Relaxed structures from a DFT study of Ta(NH2) adsorbed on N-terminated ε-TaN(10-11)

They can include metastable forms and reference structures, such as a clean host or a free molecule. Learned potentials proposed many of the starting structures, and made any amorphous part.

A slab (H2N49Ta49), relaxed in rev-vdW-DF2 with the first 56 atoms held:
100
Lattice="10.7408 0 0 0 10.4199 0 0 0 25" pbc="T T F"
N 3.712 1.023 6
N 9.083 3.628 6
N 3.712 6.233 6
N 9.083 8.838 6
Ta 5.541 0 6.553
Ta 0.17 2.605 6.553
Ta 5.541 5.21 6.553
Ta 0.17 7.815 6.553
Ta 2.224 0 6.961
N 7.594 0.559 6.961
Ta 7.594 2.605 6.961
N 2.224 3.164 6.961
Ta 2.224 5.21 6.961
N 7.594 5.769 6.961
Ta 7.594 7.815 6.961
N 2.224 8.374 6.961
Ta 9.648 0 7.369
Ta 4.277 2.605 7.369
Ta 9.648 5.21 7.369
Ta 4.277 7.815 7.369
N 0.735 1.023 7.922
N 6.106 3.628 7.922
N 0.735 6.233 7.922
N 6.106 8.838 7.922
N 5.292 1.023 8.447
N 10.662 3.628 8.447
N 5.292 6.233 8.447
N 10.662 8.838 8.447
Ta 7.12 0 9
Ta 1.75 2.605 9
Ta 7.12 5.21 9
Ta 1.75 7.815 9
Ta 3.803 0 9.408
N 9.174 0.559 9.408
Ta 9.174 2.605 9.408
N 3.803 3.164 9.408
Ta 3.803 5.21 9.408
N 9.174 5.769 9.408
Ta 9.174 7.815 9.408
N 3.803 8.374 9.408
Ta 0.486 0 9.816
Ta 5.857 2.605 9.816
Ta 0.486 5.21 9.816
Ta 5.857 7.815 9.816
N 2.315 1.023 10.369
N 7.685 3.628 10.369
N 2.315 6.233 10.369
N 7.685 8.838 10.369
N 6.872 1.023 10.894
N 1.501 3.628 10.894
N 6.872 6.233 10.894
N 1.501 8.838 10.894
Ta 8.7 0 11.447
Ta 3.33 2.605 11.447
Ta 8.7 5.21 11.447
Ta 3.33 7.815 11.447
N 5.378 3.152 11.849
Ta 5.384 5.194 11.85
N 0.021 5.773 11.84
Ta 5.397 10.395 11.85
N 0.014 0.562 11.86
Ta 0.022 2.603 11.866
Ta 0.018 7.807 11.857
N 5.38 8.357 11.86
Ta 2.072 0 12.27
Ta 7.431 2.596 12.264
Ta 2.074 5.199 12.277
Ta 7.434 7.822 12.264
N 3.914 1.008 12.789
N 9.252 3.629 12.787
N 3.9 6.224 12.803
N 9.27 8.841 12.805
N 8.42 1.013 13.346
N 3.059 3.583 13.338
N 8.396 6.226 13.33
N 3.036 8.811 13.338
Ta 10.345 0.039 13.941
Ta 4.983 2.588 13.922
Ta 10.258 5.254 13.878
Ta 4.985 7.797 13.94
N 1.654 0.586 14.338
Ta 1.538 2.599 14.314
N 6.997 3.156 14.342
Ta 6.87 5.179 14.26
N 1.613 5.807 14.309
Ta 1.483 7.855 14.304
N 7 8.399 14.322
Ta 6.872 10.412 14.271
Ta 3.725 0.022 14.596
Ta 9.077 2.669 14.59
Ta 9.091 7.859 14.604
Ta 3.726 5.147 14.676
N 5.418 6.17 15.141
N 5.38 0.962 15.166
N 10.736 8.84 15.164
N 10.713 3.679 15.331
Ta 1.249 4.963 16.103
N 3.167 5.27 16.913
H 3.518 6.189 17.211
H 3.701 4.549 17.405

A slab (H2N49Ta49), relaxed in rev-vdW-DF2 with the first 56 atoms held:
100
Lattice="10.7408 0 0 0 10.4199 0 0 0 25" pbc="T T F"
N 3.712 1.023 6
N 9.083 3.628 6
N 3.712 6.233 6
N 9.083 8.838 6
Ta 5.541 0 6.553
Ta 0.17 2.605 6.553
Ta 5.541 5.21 6.553
Ta 0.17 7.815 6.553
Ta 2.224 0 6.961
N 7.594 0.559 6.961
Ta 7.594 2.605 6.961
N 2.224 3.164 6.961
Ta 2.224 5.21 6.961
N 7.594 5.769 6.961
Ta 7.594 7.815 6.961
N 2.224 8.374 6.961
Ta 9.648 0 7.369
Ta 4.277 2.605 7.369
Ta 9.648 5.21 7.369
Ta 4.277 7.815 7.369
N 0.735 1.023 7.922
N 6.106 3.628 7.922
N 0.735 6.233 7.922
N 6.106 8.838 7.922
N 5.292 1.023 8.447
N 10.662 3.628 8.447
N 5.292 6.233 8.447
N 10.662 8.838 8.447
Ta 7.12 0 9
Ta 1.75 2.605 9
Ta 7.12 5.21 9
Ta 1.75 7.815 9
Ta 3.803 0 9.408
N 9.174 0.559 9.408
Ta 9.174 2.605 9.408
N 3.803 3.164 9.408
Ta 3.803 5.21 9.408
N 9.174 5.769 9.408
Ta 9.174 7.815 9.408
N 3.803 8.374 9.408
Ta 0.486 0 9.816
Ta 5.857 2.605 9.816
Ta 0.486 5.21 9.816
Ta 5.857 7.815 9.816
N 2.315 1.023 10.369
N 7.685 3.628 10.369
N 2.315 6.233 10.369
N 7.685 8.838 10.369
N 6.872 1.023 10.894
N 1.501 3.628 10.894
N 6.872 6.233 10.894
N 1.501 8.838 10.894
Ta 8.7 0 11.447
Ta 3.33 2.605 11.447
Ta 8.7 5.21 11.447
Ta 3.33 7.815 11.447
N 0.018 0.565 11.831
Ta 0.014 2.6 11.849
Ta 5.4 5.184 11.849
N 5.381 3.146 11.863
N 0.016 5.768 11.858
Ta 0.026 7.809 11.865
N 5.383 8.37 11.853
Ta 5.381 10.413 11.857
Ta 7.432 2.608 12.269
Ta 2.076 5.21 12.268
Ta 7.437 7.811 12.272
Ta 2.07 10.409 12.262
N 3.889 1.024 12.8
N 9.265 3.628 12.806
N 3.922 6.216 12.786
N 9.264 8.841 12.791
N 8.393 1.01 13.336
N 3.04 3.601 13.344
N 3.07 8.787 13.342
N 8.425 6.223 13.353
Ta 10.278 0.053 13.87
Ta 4.976 2.577 13.941
Ta 10.347 5.25 13.937
Ta 4.996 7.788 13.924
N 1.592 0.585 14.25
Ta 1.481 2.63 14.278
N 6.995 3.182 14.323
Ta 6.884 5.193 14.27
N 1.659 5.792 14.333
Ta 1.545 7.798 14.296
N 7.013 8.385 14.337
Ta 6.857 10.396 14.282
Ta 9.098 2.641 14.606
Ta 3.733 5.239 14.594
Ta 9.124 7.886 14.594
Ta 3.686 10.368 14.67
N 0.006 3.627 15.148
N 5.366 0.934 15.164
N 5.39 6.17 15.162
N 0.031 8.898 15.337
Ta 1.23 10.263 16.165
N 1.406 0.063 18.139
H 2.219 0.477 18.6
H 0.686 10.311 18.843

A slab (H2N49Ta49), relaxed in rev-vdW-DF2 with the first 56 atoms held:
100
Lattice="10.7408 0 0 0 10.4199 0 0 0 25" pbc="T T F"
N 3.712 1.023 6
N 9.083 3.628 6
N 3.712 6.233 6
N 9.083 8.838 6
Ta 5.541 0 6.553
Ta 0.17 2.605 6.553
Ta 5.541 5.21 6.553
Ta 0.17 7.815 6.553
Ta 2.224 0 6.961
N 7.594 0.559 6.961
Ta 7.594 2.605 6.961
N 2.224 3.164 6.961
Ta 2.224 5.21 6.961
N 7.594 5.769 6.961
Ta 7.594 7.815 6.961
N 2.224 8.374 6.961
Ta 9.648 0 7.369
Ta 4.277 2.605 7.369
Ta 9.648 5.21 7.369
Ta 4.277 7.815 7.369
N 0.735 1.023 7.922
N 6.106 3.628 7.922
N 0.735 6.233 7.922
N 6.106 8.838 7.922
N 5.292 1.023 8.447
N 10.662 3.628 8.447
N 5.292 6.233 8.447
N 10.662 8.838 8.447
Ta 7.12 0 9
Ta 1.75 2.605 9
Ta 7.12 5.21 9
Ta 1.75 7.815 9
Ta 3.803 0 9.408
N 9.174 0.559 9.408
Ta 9.174 2.605 9.408
N 3.803 3.164 9.408
Ta 3.803 5.21 9.408
N 9.174 5.769 9.408
Ta 9.174 7.815 9.408
N 3.803 8.374 9.408
Ta 0.486 0 9.816
Ta 5.857 2.605 9.816
Ta 0.486 5.21 9.816
Ta 5.857 7.815 9.816
N 2.315 1.023 10.369
N 7.685 3.628 10.369
N 2.315 6.233 10.369
N 7.685 8.838 10.369
N 6.872 1.023 10.894
N 1.501 3.628 10.894
N 6.872 6.233 10.894
N 1.501 8.838 10.894
Ta 8.7 0 11.447
Ta 3.33 2.605 11.447
Ta 8.7 5.21 11.447
Ta 3.33 7.815 11.447
N 0.022 0.576 11.838
Ta 5.398 5.184 11.849
Ta 0.016 2.61 11.857
N 5.378 3.147 11.863
N 0.013 5.77 11.855
Ta 0.024 7.811 11.866
N 5.385 8.363 11.855
Ta 5.386 10.407 11.853
Ta 7.427 2.608 12.267
Ta 2.069 5.204 12.272
Ta 7.44 7.81 12.273
Ta 2.079 10.41 12.251
N 3.899 1.018 12.787
N 9.265 3.633 12.806
N 3.914 6.212 12.789
N 9.267 8.848 12.79
N 8.397 1.019 13.331
N 3.022 3.588 13.344
N 3.075 8.782 13.335
N 8.426 6.225 13.355
Ta 10.279 0.065 13.878
Ta 4.962 2.578 13.946
Ta 10.347 5.246 13.938
Ta 5 7.785 13.923
N 1.616 0.582 14.213
N 6.987 3.183 14.324
Ta 6.879 5.194 14.267
N 1.652 5.791 14.336
Ta 1.541 7.803 14.297
N 7.023 8.387 14.341
Ta 6.865 10.4 14.283
Ta 1.528 2.655 14.428
Ta 9.079 2.657 14.602
Ta 3.726 5.221 14.595
Ta 9.139 7.905 14.597
Ta 3.704 10.353 14.651
N 5.372 0.933 15.164
N 10.688 3.66 15.189
N 5.386 6.164 15.16
N 0.058 8.893 15.338
Ta 1.26 10.399 16.06
N 1.539 1.937 16.742
H 2.438 2.233 17.132
H 0.797 2.529 17.127

A slab (H2N49Ta49), relaxed in rev-vdW-DF2 with the first 56 atoms held:
100
Lattice="10.7408 0 0 0 10.4199 0 0 0 25" pbc="T T F"
N 3.712 1.023 6
N 9.083 3.628 6
N 3.712 6.233 6
N 9.083 8.838 6
Ta 5.541 0 6.553
Ta 0.17 2.605 6.553
Ta 5.541 5.21 6.553
Ta 0.17 7.815 6.553
Ta 2.224 0 6.961
N 7.594 0.559 6.961
Ta 7.594 2.605 6.961
N 2.224 3.164 6.961
Ta 2.224 5.21 6.961
N 7.594 5.769 6.961
Ta 7.594 7.815 6.961
N 2.224 8.374 6.961
Ta 9.648 0 7.369
Ta 4.277 2.605 7.369
Ta 9.648 5.21 7.369
Ta 4.277 7.815 7.369
N 0.735 1.023 7.922
N 6.106 3.628 7.922
N 0.735 6.233 7.922
N 6.106 8.838 7.922
N 5.292 1.023 8.447
N 10.662 3.628 8.447
N 5.292 6.233 8.447
N 10.662 8.838 8.447
Ta 7.12 0 9
Ta 1.75 2.605 9
Ta 7.12 5.21 9
Ta 1.75 7.815 9
Ta 3.803 0 9.408
N 9.174 0.559 9.408
Ta 9.174 2.605 9.408
N 3.803 3.164 9.408
Ta 3.803 5.21 9.408
N 9.174 5.769 9.408
Ta 9.174 7.815 9.408
N 3.803 8.374 9.408
Ta 0.486 0 9.816
Ta 5.857 2.605 9.816
Ta 0.486 5.21 9.816
Ta 5.857 7.815 9.816
N 2.315 1.023 10.369
N 7.685 3.628 10.369
N 2.315 6.233 10.369
N 7.685 8.838 10.369
N 6.872 1.023 10.894
N 1.501 3.628 10.894
N 6.872 6.233 10.894
N 1.501 8.838 10.894
Ta 8.7 0 11.447
Ta 3.33 2.605 11.447
Ta 8.7 5.21 11.447
Ta 3.33 7.815 11.447
Ta 0.014 2.599 11.845
N 5.39 3.177 11.801
N 0.007 0.559 11.853
Ta 5.383 5.21 11.857
N 0.016 5.762 11.859
Ta 0.02 7.801 11.853
N 5.385 8.372 11.871
Ta 5.392 10.413 11.869
Ta 2.064 10.406 12.246
Ta 7.45 2.588 12.268
Ta 2.083 5.222 12.275
Ta 7.436 7.821 12.27
N 3.895 1.018 12.8
N 9.294 3.624 12.802
N 3.896 6.24 12.816
N 9.267 8.832 12.79
N 3.044 3.606 13.303
N 8.414 6.214 13.341
N 8.379 0.963 13.367
N 3.049 8.807 13.367
Ta 4.994 2.636 13.836
Ta 10.326 0.019 13.912
Ta 10.377 5.199 13.948
Ta 4.99 7.807 13.949
Ta 6.769 0.066 14.345
N 1.598 0.541 14.263
N 7.026 3.168 14.312
Ta 6.879 5.188 14.254
N 1.639 5.803 14.329
Ta 1.482 7.811 14.265
N 6.997 8.473 14.319
Ta 1.65 2.557 14.451
Ta 3.607 0.101 14.622
Ta 9.145 2.628 14.609
Ta 9.088 7.852 14.593
Ta 3.691 5.115 14.703
N 5.408 6.154 15.14
N 0.045 3.558 15.193
N 10.728 8.792 15.156
N 5.27 1.141 15.441
Ta 3.943 2.496 16.27
N 3.571 4.539 16.847
H 2.633 4.7 17.239
H 4.253 5.066 17.409
